Relaxed structures: Ibam Na3AgO2(112) on F-43m GaAs(110)

1 cell of Na3AgO2(112) on 3 of GaAs(110), with [11-1] along [1-1-2]; the film is strained by +3.5% and −3.7% in the plane and +0.4% along its normal. The learned potential PET-MAD placed the film on the substrate, for up to three pairs of terminations. DFT then relaxed up to 6 Å on each side of the interface, with the rest of the substrate held and the rest of the film rigid, and the same atoms of each slab alone.

The interface (18 Ag, 36 As, 36 Ga, 54 Na and 36 O atoms), relaxed in r2SCAN+rVV10:
180
Lattice="3.9949 5.6497 0 -7.9899 5.6497 0 0 0 60.48" pbc="T T F"
As -0.008 1.229 6.906
As -4.003 6.878 6.906
As -0.008 6.878 6.906
Ga -2.005 2.421 7.575
Ga -6 8.071 7.575
Ga -2.005 8.071 7.575
Ga -0.001 0.015 9.06
Ga -3.996 5.665 9.06
Ga -0.001 5.665 9.06
As -5.995 4.246 9.159
As -2 4.246 9.159
As 1.995 4.246 9.159
As -0.001 1.387 11.125
As -3.996 7.037 11.125
As -0.001 7.037 11.125
Ga -1.998 2.811 11.157
Ga -5.993 8.46 11.157
Ga -1.998 8.46 11.157
Ga 0 0 13.139
As -5.992 4.237 13.139
As -1.998 4.237 13.139
As 1.998 4.237 13.139
Ga -3.995 5.65 13.139
Ga 0 5.65 13.139
As 0 1.412 15.136
Ga -1.998 2.825 15.136
Ga 1.998 2.825 15.136
As -3.995 7.062 15.136
As 0 7.062 15.136
Ga -1.998 8.475 15.136
Ga 0 0 17.134
As -5.992 4.237 17.134
As -1.998 4.237 17.134
As 1.998 4.237 17.134
Ga -3.995 5.65 17.134
Ga 0 5.65 17.134
As 0 1.412 19.131
Ga -1.998 2.825 19.131
Ga 1.998 2.825 19.131
As -3.995 7.062 19.131
As 0 7.062 19.131
Ga -1.998 8.475 19.131
Ga 0 0 21.129
As -5.992 4.237 21.129
As -1.998 4.237 21.129
As 1.998 4.237 21.129
Ga -3.995 5.65 21.129
Ga 0 5.65 21.129
As 0 1.412 23.126
Ga -1.998 2.825 23.126
Ga 1.998 2.825 23.126
As -3.995 7.062 23.126
As 0 7.062 23.126
Ga -1.998 8.475 23.126
As -5.963 4.243 25.128
As -1.997 4.231 25.093
As 1.992 4.235 25.13
Ga -3.964 5.669 25.143
Ga -0.017 5.664 25.146
Ga -3.983 11.276 25.091
As -0.01 1.493 27.051
Ga -2.075 2.854 27.091
Ga -5.91 8.445 27.108
As -0.004 7.017 27.185
As -3.924 7.057 27.169
Ga -1.953 8.524 27.151
Ga -4.001 10.944 28.561
As -2.036 4.062 29.133
Ga 0.04 5.371 29.061
As 2.09 4.032 29.222
As -5.978 4.266 29.234
Ga -3.936 5.592 29.17
Na -1.845 7.367 30.254
Na -0.485 2.242 30.514
O -0.13 5.966 30.816
O -3.682 6.305 30.893
Ag -5.458 7.195 31.571
Ag 0.737 7.493 31.857
Na -4.549 4.392 31.981
Na 1.292 4.393 31.965
Na -1.778 5.178 32.195
O 0.72 2.129 32.337
Na -3.698 11.003 32.45
O -2.684 3.358 33.054
O -2.21 9.726 33.511
Na -3.064 7.572 33.611
Na -1.026 1.863 33.738
O 2.433 5.183 33.911
Ag 0.489 5.782 34.325
Na 1.519 2.942 34.389
Ag -5.453 5.809 34.4
Na -0.479 8.574 34.464
O -1.445 6.362 34.677
Na -1.913 4.079 35.021
Na -3.896 9.675 35.06
O -4.701 7.5 35.372
O -0.349 2.587 35.888
Na -3.155 6.024 36.234
Na 2.783 6.032 36.209
O -3.658 3.713 36.529
Ag -5.604 4.279 36.896
Ag 0.389 4.281 36.897
Na -6.592 7.095 36.894
Na -0.62 7.115 36.898
O -3.555 10.494 37.264
Na -4.043 8.194 37.525
Na -2.018 2.521 37.551
O 1.143 5.968 37.911
O -2.471 6.734 38.385
Na -3.303 4.524 38.744
Na 2.712 4.508 38.774
O -5.764 7.852 39.033
Ag 0.28 2.768 39.401
Na -6.722 5.604 39.402
Na -0.709 5.584 39.399
Ag -1.718 8.42 39.401
O -1.666 3.333 39.769
Na 1.841 6.683 40.03
Na -4.124 6.66 40.055
O -4.958 4.456 40.415
O 3.412 5.223 40.889
Na -5.409 8.663 41.249
Na -3.389 2.997 41.278
O 0.12 6.341 41.538
Ag 0.171 1.259 41.906
Na -0.838 4.093 41.907
Ag -1.826 6.906 41.905
Na -2.815 9.723 41.903
O -3.773 7.472 42.273
Na -4.26 5.172 42.534
Na 1.76 5.149 42.56
O 0.925 2.946 42.92
O -2.689 3.712 43.394
Na -5.496 7.135 43.783
Na 0.475 7.152 43.753
O -5.981 4.83 44.042
Na -0.926 2.562 44.408
Ag -1.935 5.398 44.41
Na -2.944 8.231 44.411
Ag -3.933 11.045 44.41
O 2.111 5.961 44.778
Na 1.623 3.661 45.039
Na -4.342 3.638 45.064
O -1.181 7.084 45.424
O -4.795 7.851 45.898
Na -5.627 5.641 46.258
Na 0.388 5.624 46.287
O -0.098 3.318 46.547
Na -1.055 1.071 46.916
Ag -2.044 3.884 46.914
Na -3.032 6.7 46.912
Ag -4.041 9.536 46.915
O -3.99 4.45 47.282
Na -0.483 7.799 47.543
Na -6.448 7.776 47.569
O -7.283 5.581 47.922
O 1.062 6.292 48.39
Na 0.238 4.131 48.744
Na -5.706 4.149 48.77
O -2.219 7.482 49.023
Ag -2.21 2.337 49.361
Na 2.831 5.206 49.408
Na -3.162 5.254 49.378
Ag -4.171 8.046 49.417
O 1.87 2.959 49.865
Na -6.599 6.315 50.063
Na -0.574 6.179 50.208
O -1.464 4.035 50.298
O -4.97 4.93 50.974
Na -1.755 8.399 51.117
Na 0.005 2.646 51.277
O -0.316 0.282 51.512
Na -3.155 3.732 51.826
Ag -4.159 6.595 51.93
Na -5.1 9.416 51.888
Ag 1.776 6.55 51.981
O -0.081 7.325 52.172
Na -6.673 4.869 52.644
O -3.342 8.296 52.74
Na -1.659 7.167 53.635

The strained slab of Ibam Na3AgO2(112) alone (18 Ag, 54 Na and 36 O atoms), relaxed in r2SCAN+rVV10:
108
Lattice="3.9949 5.6497 0 -7.9899 5.6497 0 0 0 38.4" pbc="T T F"
Na -1.934 6.671 7.456
O -0.254 5.528 8.34
Na -0.923 3.295 8.451
O -3.53 6.498 8.885
Ag 0.566 7.227 9.144
Ag -5.389 7.263 9.088
Na 1.497 4.401 9.217
Na -4.438 4.442 9.265
O 0.709 2.232 9.561
Na -7.609 5.52 9.823
Na -1.853 5.421 9.967
O -2.623 3.234 10.098
O -2.136 9.78 10.778
Na -3.038 7.646 10.856
Na -1.008 1.84 11.024
O 2.512 5.198 11.218
Na 1.557 2.954 11.686
Ag -5.385 5.827 11.735
Ag 0.562 5.761 11.675
Na -0.449 8.553 11.716
O -1.387 6.335 12.057
Na -1.895 4.016 12.331
Na -3.832 9.676 12.353
O -4.661 7.527 12.705
O -0.318 2.581 13.167
Na -3.111 6.035 13.549
Na 2.841 6.022 13.52
O -3.611 3.705 13.825
Ag -5.558 4.271 14.192
Ag 0.435 4.273 14.193
Na -6.546 7.087 14.19
Na -0.574 7.107 14.194
O -3.509 10.486 14.56
Na -1.972 2.513 14.847
Na -3.997 8.186 14.822
O 1.189 5.96 15.207
O -2.425 6.726 15.681
Na -3.257 4.516 16.04
Na 2.758 4.5 16.07
O -5.717 7.844 16.329
Ag 0.326 2.76 16.697
Na -6.675 5.596 16.698
Na -0.662 5.576 16.695
Ag -1.671 8.412 16.697
O -1.62 3.325 17.065
Na 1.887 6.675 17.326
Na -4.078 6.652 17.351
O -4.912 4.449 17.711
O 3.459 5.215 18.185
Na -5.363 8.655 18.545
Na -3.343 2.989 18.574
O 0.166 6.333 18.834
Ag 0.218 1.251 19.201
Na -0.792 4.085 19.203
Ag -1.78 6.898 19.201
Na -2.768 9.715 19.199
O -3.726 7.464 19.569
Na -4.214 5.164 19.83
Na 1.806 5.141 19.856
O 0.972 2.938 20.216
O -2.643 3.704 20.69
Na 0.521 7.144 21.049
Na -5.449 7.127 21.079
O -5.935 4.822 21.338
Na -0.88 2.554 21.704
Ag -1.889 5.39 21.706
Na -2.898 8.223 21.707
Ag -3.886 11.037 21.706
O 2.157 5.953 22.074
Na 1.67 3.653 22.335
Na -4.295 3.63 22.36
O -1.135 7.076 22.72
O -4.749 7.843 23.194
Na -5.58 5.633 23.554
Na 0.434 5.616 23.583
O -0.051 3.311 23.843
Na -1.009 1.063 24.212
Ag -1.998 3.876 24.21
Na -2.986 6.693 24.208
Ag -3.995 9.528 24.21
O -3.944 4.442 24.578
Na -0.437 7.792 24.839
Na -6.401 7.768 24.865
O -7.237 5.573 25.218
O 1.108 6.284 25.686
Na 0.285 4.123 26.04
Na -5.66 4.142 26.066
O -2.173 7.474 26.319
Ag -2.164 2.329 26.657
Na -3.116 5.247 26.674
Na 2.878 5.198 26.704
Ag -4.124 8.038 26.713
O 1.916 2.951 27.161
Na -6.553 6.307 27.359
Na -0.527 6.171 27.504
O -1.418 4.027 27.594
O -4.923 4.922 28.27
Na -1.708 8.391 28.414
Na 0.052 2.639 28.573
O -0.27 0.274 28.808
Na -3.109 3.724 29.122
Ag -4.112 6.587 29.226
Na -5.054 9.408 29.184
Ag 1.823 6.542 29.277
O -0.034 7.317 29.468
Na -6.627 4.861 29.94
O -3.295 8.289 30.036
Na -1.613 7.159 30.931
